Relaxed structures from a DFT study of GaN (P63mc); wurtzite structure, in tension along [0001]

They can include metastable forms, forms that only their symmetry keeps from distorting, and reference structures, such as a clean host or a free molecule. Many lattices were held, and may come from another functional.

The crystal (GaN), relaxed in r2SCAN with its tensile strain held at 1% and its other strains free:
{"group": "P6_3mc", "cell": {"a": 3.182, "c": 5.244}, "sites": [["Ga", "2b", "1/3", "2/3", 0.0011], ["N", "2b", "1/3", "2/3", 0.3759]]}

The crystal (GaN), relaxed in r2SCAN with its tensile strain held at 2.5% and its other strains free:
{"group": "P6_3mc", "cell": {"a": 3.174, "c": 5.322}, "sites": [["Ga", "2b", "1/3", "2/3", 0.0022], ["N", "2b", "1/3", "2/3", 0.3748]]}

The crystal (GaN), relaxed in r2SCAN with its tensile strain held at 5% and its other strains free:
{"group": "P6_3mc", "cell": {"a": 3.162, "c": 5.451}, "sites": [["Ga", "2b", "1/3", "2/3", 0.0035], ["N", "2b", "1/3", "2/3", 0.3735]]}

The crystal (GaN), relaxed in r2SCAN with its tensile strain held at 7.5% and its other strains free:
{"group": "P6_3mc", "cell": {"a": 3.154, "c": 5.581}, "sites": [["Ga", "2b", "1/3", "2/3", 0.0039], ["N", "2b", "1/3", "2/3", 0.3731]]}

The crystal (GaN), relaxed in r2SCAN with its tensile strain held at 10% and its other strains free:
{"group": "P6_3mc", "cell": {"a": 3.148, "c": 5.711}, "sites": [["Ga", "2b", "1/3", "2/3", 0.0034], ["N", "2b", "1/3", "2/3", 0.3736]]}

The crystal (GaN), relaxed in r2SCAN with its tensile strain held at 12.5% and its other strains free:
{"group": "P6_3mc", "cell": {"a": 3.147, "c": 5.841}, "sites": [["Ga", "2b", "1/3", "2/3", 0.0013], ["N", "2b", "1/3", "2/3", 0.3757]]}

The crystal (GaN), relaxed in r2SCAN with its tensile strain held at 15% and its other strains free:
{"group": "P6_3mc", "cell": {"a": 3.15, "c": 5.971}, "sites": [["Ga", "2b", "1/3", "2/3", 0.9966], ["N", "2b", "1/3", "2/3", 0.3804]]}

The crystal (GaN), relaxed in r2SCAN with its tensile strain held at 17.5% and its other strains free:
{"group": "P6_3mc", "cell": {"a": 3.162, "c": 6.1}, "sites": [["Ga", "2b", "1/3", "2/3", 0.9878], ["N", "2b", "1/3", "2/3", 0.3892]]}

The crystal (GaN), relaxed in r2SCAN with its tensile strain held at 13.35% and its other strains free:
{"group": "P6_3mc", "cell": {"a": 3.147, "c": 5.885}, "sites": [["Ga", "2b", "1/3", "2/3", 0], ["N", "2b", "1/3", "2/3", 0.377]]}

The crystal (GaN), relaxed in PBEsol with its tensile strain held at 1% and its other strains free:
{"group": "P6_3mc", "cell": {"a": 3.18, "c": 5.242}, "sites": [["Ga", "2b", "1/3", "2/3", 0.0011], ["N", "2b", "1/3", "2/3", 0.3759]]}

The crystal (GaN), relaxed in PBEsol with its tensile strain held at 2.5% and its other strains free:
{"group": "P6_3mc", "cell": {"a": 3.171, "c": 5.32}, "sites": [["Ga", "2b", "1/3", "2/3", 0.0023], ["N", "2b", "1/3", "2/3", 0.3747]]}

The crystal (GaN), relaxed in PBEsol with its tensile strain held at 5% and its other strains free:
{"group": "P6_3mc", "cell": {"a": 3.16, "c": 5.449}, "sites": [["Ga", "2b", "1/3", "2/3", 0.0037], ["N", "2b", "1/3", "2/3", 0.3733]]}

The crystal (GaN), relaxed in PBEsol with its tensile strain held at 7.5% and its other strains free:
{"group": "P6_3mc", "cell": {"a": 3.151, "c": 5.579}, "sites": [["Ga", "2b", "1/3", "2/3", 0.0043], ["N", "2b", "1/3", "2/3", 0.3727]]}

The crystal (GaN), relaxed in PBEsol with its tensile strain held at 10% and its other strains free:
{"group": "P6_3mc", "cell": {"a": 3.145, "c": 5.709}, "sites": [["Ga", "2b", "1/3", "2/3", 0.0041], ["N", "2b", "1/3", "2/3", 0.3729]]}

The crystal (GaN), relaxed in PBEsol with its tensile strain held at 12.5% and its other strains free:
{"group": "P6_3mc", "cell": {"a": 3.143, "c": 5.839}, "sites": [["Ga", "2b", "1/3", "2/3", 0.0022], ["N", "2b", "1/3", "2/3", 0.3748]]}

The crystal (GaN), relaxed in PBEsol with its tensile strain held at 15% and its other strains free:
{"group": "P6_3mc", "cell": {"a": 3.146, "c": 5.968}, "sites": [["Ga", "2b", "1/3", "2/3", 0.9984], ["N", "2b", "1/3", "2/3", 0.3786]]}

The crystal (GaN), relaxed in PBEsol with its tensile strain held at 17.5% and its other strains free:
{"group": "P6_3mc", "cell": {"a": 3.157, "c": 6.098}, "sites": [["Ga", "2b", "1/3", "2/3", 0.9904], ["N", "2b", "1/3", "2/3", 0.3866]]}

The crystal (GaN), relaxed in PBEsol with its tensile strain held at 16.25% and its other strains free:
{"group": "P6_3mc", "cell": {"a": 3.15, "c": 6.033}, "sites": [["Ga", "2b", "1/3", "2/3", 0.9951], ["N", "2b", "1/3", "2/3", 0.3819]]}

The crystal (GaN), relaxed in PBEsol with its tensile strain held at 15.62% and its other strains free:
{"group": "P6_3mc", "cell": {"a": 3.148, "c": 6.001}, "sites": [["Ga", "2b", "1/3", "2/3", 0.9966], ["N", "2b", "1/3", "2/3", 0.3804]]}

The crystal (GaN), relaxed in PBEsol with its tensile strain held at 13.87% and its other strains free:
{"group": "P6_3mc", "cell": {"a": 3.145, "c": 5.91}, "sites": [["Ga", "2b", "1/3", "2/3", 0], ["N", "2b", "1/3", "2/3", 0.377]]}

The crystal (GaN), relaxed in RPBE with its tensile strain held at 1% and its other strains free:
{"group": "P6_3mc", "cell": {"a": 3.24, "c": 5.338}, "sites": [["Ga", "2b", "1/3", "2/3", 0.0009], ["N", "2b", "1/3", "2/3", 0.3761]]}

The crystal (GaN), relaxed in RPBE with its tensile strain held at 2.5% and its other strains free:
{"group": "P6_3mc", "cell": {"a": 3.232, "c": 5.418}, "sites": [["Ga", "2b", "1/3", "2/3", 0.0019], ["N", "2b", "1/3", "2/3", 0.3751]]}

The crystal (GaN), relaxed in RPBE with its tensile strain held at 5% and its other strains free:
{"group": "P6_3mc", "cell": {"a": 3.223, "c": 5.55}, "sites": [["Ga", "2b", "1/3", "2/3", 0.0028], ["N", "2b", "1/3", "2/3", 0.3742]]}

The crystal (GaN), relaxed in RPBE with its tensile strain held at 7.5% and its other strains free:
{"group": "P6_3mc", "cell": {"a": 3.215, "c": 5.682}, "sites": [["Ga", "2b", "1/3", "2/3", 0.0029], ["N", "2b", "1/3", "2/3", 0.3741]]}

The crystal (GaN), relaxed in RPBE with its tensile strain held at 10% and its other strains free:
{"group": "P6_3mc", "cell": {"a": 3.211, "c": 5.814}, "sites": [["Ga", "2b", "1/3", "2/3", 0.0017], ["N", "2b", "1/3", "2/3", 0.3753]]}

The crystal (GaN), relaxed in RPBE with its tensile strain held at 15% and its other strains free:
{"group": "P6_3mc", "cell": {"a": 3.216, "c": 6.078}, "sites": [["Ga", "2b", "1/3", "2/3", 0.9925], ["N", "2b", "1/3", "2/3", 0.3845]]}

The crystal (GaN), relaxed in RPBE with its tensile strain held at 13.75% and its other strains free:
{"group": "P6_3mc", "cell": {"a": 3.212, "c": 6.012}, "sites": [["Ga", "2b", "1/3", "2/3", 0.9962], ["N", "2b", "1/3", "2/3", 0.3808]]}

The crystal (GaN), relaxed in RPBE with its tensile strain held at 12.5% and its other strains free:
{"group": "P6_3mc", "cell": {"a": 3.211, "c": 5.946}, "sites": [["Ga", "2b", "1/3", "2/3", 0.9984], ["N", "2b", "1/3", "2/3", 0.3786]]}
